Relaxed structures: Pm-3m MgAg(110) on Pmc21 AlGaN2(010) [wurtzite (10-10)]

6 cells of MgAg(110) on 6 of AlGaN2(010), with [1-10] along [100]; the film is strained by +3.2% and +1.4% in the plane and −1.7% along its normal. The learned potential PET-MAD placed the film on the substrate, for up to three pairs of terminations. DFT then relaxed up to 6 Å on each side of the interface, with the rest of the substrate held and the rest of the film rigid, and the same atoms of each slab alone.

The interface (30 Ag, 48 Al, 48 Ga, 30 Mg and 96 N atoms), relaxed in r2SCAN+rVV10:
252
Lattice="9.4244 0 0 0 10.1755 0 0 0 44.8" pbc="T T F"
N 0 1.965 6.844
N 3.142 1.965 6.844
N 6.283 1.965 6.844
N 0 7.053 6.844
N 3.142 7.053 6.844
N 6.283 7.053 6.844
Ga 0 0.17 7.057
Ga 3.141 0.17 7.057
Ga 6.282 0.17 7.057
Ga 0 5.258 7.057
Ga 3.141 5.258 7.057
Ga 6.282 5.258 7.057
Al 1.572 2.531 7.606
Al 4.713 2.531 7.606
Al 7.855 2.531 7.606
Al 1.572 7.619 7.606
Al 4.713 7.619 7.606
Al 7.855 7.619 7.606
N 1.571 4.422 7.713
N 4.713 4.422 7.713
N 7.854 4.422 7.713
N 1.571 9.51 7.713
N 4.713 9.51 7.713
N 7.854 9.51 7.713
N 1.57 1.895 9.448
N 4.712 1.895 9.448
N 7.853 1.895 9.448
N 1.57 6.983 9.448
N 4.712 6.983 9.448
N 7.853 6.983 9.448
Al 1.571 0.012 9.532
Al 4.712 0.012 9.532
Al 7.854 0.012 9.532
Al 1.571 5.1 9.532
Al 4.712 5.1 9.532
Al 7.854 5.1 9.532
Ga 0 2.53 10.375
Ga 3.141 2.53 10.375
Ga 6.282 2.53 10.375
N 0 4.499 10.357
N 3.141 4.499 10.357
N 6.282 4.499 10.357
Ga 0 7.618 10.375
Ga 3.141 7.618 10.375
Ga 6.282 7.618 10.375
N 0 9.587 10.357
N 3.141 9.587 10.357
N 6.282 9.587 10.357
Ga 0 0.002 12.215
Ga 3.141 0.002 12.215
Ga 6.283 0.002 12.215
N 0 1.963 12.244
N 3.141 1.963 12.244
N 6.283 1.963 12.244
Ga 0 5.09 12.215
Ga 3.141 5.09 12.215
Ga 6.283 5.09 12.215
N 0 7.051 12.244
N 3.141 7.051 12.244
N 6.283 7.051 12.244
Al 1.571 2.544 13.116
Al 4.712 2.544 13.116
Al 7.854 2.544 13.116
Al 1.571 7.632 13.116
Al 4.712 7.632 13.116
Al 7.854 7.632 13.116
N 1.571 4.433 13.154
N 4.712 4.433 13.154
N 7.854 4.433 13.154
N 1.571 9.52 13.154
N 4.712 9.52 13.154
N 7.854 9.52 13.154
Al 1.571 0 14.919
Al 4.712 0 14.919
Al 7.854 0 14.919
N 1.571 1.889 14.881
N 4.712 1.889 14.881
N 7.854 1.889 14.881
Al 1.571 5.088 14.919
Al 4.712 5.088 14.919
Al 7.854 5.088 14.919
N 1.571 6.976 14.881
N 4.712 6.976 14.881
N 7.854 6.976 14.881
Ga 0 2.546 15.82
Ga 3.141 2.546 15.82
Ga 6.283 2.546 15.82
N 0 4.507 15.791
N 3.141 4.507 15.791
N 6.283 4.507 15.791
Ga 0 7.634 15.82
Ga 3.141 7.634 15.82
Ga 6.283 7.634 15.82
N 0 9.595 15.791
N 3.141 9.595 15.791
N 6.283 9.595 15.791
Ga 0 0.002 17.65
Ga 3.141 0.002 17.65
Ga 6.283 0.002 17.65
N 0 1.963 17.679
N 3.141 1.963 17.679
N 6.283 1.963 17.679
Ga 0 5.09 17.65
Ga 3.141 5.09 17.65
Ga 6.283 5.09 17.65
N 0 7.051 17.679
N 3.141 7.051 17.679
N 6.283 7.051 17.679
Al 1.571 2.544 18.551
Al 4.712 2.544 18.551
Al 7.854 2.544 18.551
N 1.571 4.433 18.589
N 4.712 4.433 18.589
N 7.854 4.433 18.589
Al 1.571 7.632 18.551
Al 4.712 7.632 18.551
Al 7.854 7.632 18.551
N 1.571 9.52 18.589
N 4.712 9.52 18.589
N 7.854 9.52 18.589
N 1.571 1.889 20.316
N 4.712 1.889 20.316
N 7.854 1.889 20.316
N 1.571 6.976 20.316
N 4.712 6.976 20.316
N 7.854 6.976 20.316
Al 1.571 0 20.354
Al 4.712 0 20.354
Al 7.854 0 20.354
Al 1.571 5.088 20.354
Al 4.712 5.088 20.354
Al 7.854 5.088 20.354
N 0 4.507 21.226
N 3.141 4.507 21.226
N 6.283 4.507 21.226
N 0 9.595 21.226
N 3.141 9.595 21.226
N 6.283 9.595 21.226
Ga 0 2.546 21.255
Ga 3.141 2.546 21.255
Ga 6.283 2.546 21.255
Ga 0 7.634 21.255
Ga 3.141 7.634 21.255
Ga 6.283 7.634 21.255
Ga 0.002 -0.001 23.095
Ga 3.14 0 23.095
N 3.144 1.956 23.106
N 6.283 1.957 23.118
N 9.422 1.955 23.106
Ga 0.005 5.086 23.085
Ga 3.136 5.086 23.085
Ga 6.283 5.09 23.076
N 3.149 7.049 23.097
N 6.283 7.05 23.111
N 9.416 7.049 23.097
Ga 6.283 10.173 23.093
Al 1.571 7.65 23.925
Al 1.571 2.532 23.968
Al 4.708 2.543 23.978
Al 7.858 2.543 23.979
N 1.571 4.417 24.014
N 4.712 4.43 23.997
N 7.853 4.431 23.997
Al 4.714 7.638 23.98
Al 7.852 7.638 23.98
N 1.571 9.533 24.044
N 4.711 9.525 24.027
N 7.855 9.525 24.027
N 1.571 6.946 25.639
N 1.571 1.876 25.74
N 4.72 6.962 25.75
N 7.846 6.962 25.75
N 4.683 1.881 25.762
N 7.882 1.881 25.763
Al 1.57 5.079 25.796
Al 4.736 5.066 25.775
Al 7.83 5.065 25.774
Al 4.702 10.163 25.823
Al 7.863 10.163 25.823
Al 1.571 10.141 25.872
N 6.283 4.445 26.61
Ga 0.057 7.593 26.613
Ga 3.084 7.593 26.612
Ga 6.282 2.538 26.654
Ga 0.035 2.611 26.674
Ga 3.106 2.611 26.674
N 3.159 4.557 26.655
N 9.406 4.556 26.656
Ga 6.283 7.671 26.701
N 3.163 9.533 26.703
N 9.402 9.533 26.704
N 6.283 9.616 26.664
Mg 3.664 5.394 28.534
Mg 8.894 5.396 28.533
Mg 3.842 9.14 28.676
Mg 8.713 9.138 28.674
Ag 6.279 0.535 28.767
Ag 1.564 0.693 28.958
Ag 1.566 3.488 29.009
Ag 6.28 4.014 28.963
Ag 1.567 7.278 28.968
Mg 4.067 2.134 29.188
Mg 8.489 2.135 29.187
Ag 6.278 7.066 29.157
Ag 3.888 7.22 31.027
Ag 8.664 7.22 31.029
Ag 3.918 3.989 31.138
Ag 8.634 3.992 31.137
Mg 1.565 5.505 31.148
Mg 6.276 8.965 31.141
Ag 3.936 0.329 31.191
Ag 8.616 0.327 31.19
Mg 6.277 2.146 31.202
Mg 1.564 8.964 31.17
Mg 1.563 2.119 31.326
Mg 6.275 5.484 31.302
Ag 1.564 0.442 33.487
Ag 6.276 0.442 33.487
Mg 3.92 2.138 33.487
Mg 8.632 2.138 33.487
Ag 1.564 3.834 33.487
Ag 6.276 3.834 33.487
Mg 3.92 5.529 33.487
Mg 8.632 5.529 33.487
Ag 1.564 7.225 33.487
Ag 6.276 7.225 33.487
Mg 3.92 8.921 33.487
Mg 8.632 8.921 33.487
Mg 1.564 2.137 35.709
Mg 6.276 2.137 35.709
Mg 1.564 5.529 35.709
Mg 6.276 5.529 35.709
Mg 1.564 8.921 35.709
Mg 6.276 8.921 35.709
Ag 3.92 0.442 35.771
Ag 8.633 0.442 35.771
Ag 3.92 3.834 35.771
Ag 8.633 3.834 35.771
Ag 3.92 7.225 35.771
Ag 8.633 7.225 35.771
Ag 1.562 0.442 37.873
Ag 6.274 0.442 37.873
Ag 1.562 3.834 37.873
Ag 6.274 3.834 37.873
Ag 1.562 7.226 37.873
Ag 6.274 7.226 37.873
Mg 3.918 2.137 38.06
Mg 8.631 2.137 38.06
Mg 3.918 5.529 38.06
Mg 8.631 5.529 38.06
Mg 3.918 8.921 38.06
Mg 8.631 8.921 38.06

The strained slab of Pm-3m MgAg(110) alone (30 Ag and 30 Mg atoms), relaxed in r2SCAN+rVV10:
60
Lattice="9.4244 0 0 0 10.1755 0 0 0 22.4" pbc="T T F"
Mg 3.914 2.138 6.568
Mg 8.627 2.138 6.568
Mg 3.914 5.529 6.568
Mg 8.627 5.529 6.568
Mg 3.914 8.921 6.568
Mg 8.627 8.921 6.568
Ag 1.558 0.442 6.765
Ag 6.27 0.442 6.765
Ag 1.558 3.834 6.765
Ag 6.27 3.834 6.765
Ag 1.558 7.226 6.765
Ag 6.27 7.226 6.765
Ag 3.916 0.442 8.887
Ag 8.628 0.442 8.887
Mg 1.56 2.138 8.939
Mg 6.272 2.138 8.939
Ag 3.916 3.834 8.887
Ag 8.628 3.834 8.887
Mg 1.56 5.529 8.939
Mg 6.272 5.529 8.939
Ag 3.916 7.226 8.887
Ag 8.628 7.226 8.887
Mg 1.56 8.921 8.939
Mg 6.272 8.921 8.939
Ag 1.558 0.442 11.201
Ag 6.271 0.442 11.201
Mg 3.914 2.138 11.201
Mg 8.627 2.138 11.201
Ag 1.558 3.834 11.201
Ag 6.271 3.834 11.201
Mg 3.914 5.53 11.201
Mg 8.627 5.53 11.201
Ag 1.558 7.226 11.201
Ag 6.271 7.226 11.201
Mg 3.914 8.922 11.201
Mg 8.627 8.922 11.201
Mg 1.558 2.137 13.424
Mg 6.27 2.137 13.424
Mg 1.558 5.529 13.424
Mg 6.27 5.529 13.424
Mg 1.558 8.921 13.424
Mg 6.27 8.921 13.424
Ag 3.915 0.442 13.485
Ag 8.627 0.442 13.485
Ag 3.915 3.834 13.485
Ag 8.627 3.834 13.485
Ag 3.915 7.226 13.485
Ag 8.627 7.226 13.485
Ag 1.556 0.442 15.587
Ag 6.268 0.442 15.587
Ag 1.556 3.834 15.587
Ag 6.268 3.834 15.587
Ag 1.556 7.226 15.587
Ag 6.268 7.226 15.587
Mg 3.913 2.137 15.774
Mg 8.625 2.137 15.774
Mg 3.913 5.529 15.774
Mg 8.625 5.529 15.774
Mg 3.913 8.921 15.774
Mg 8.625 8.921 15.774
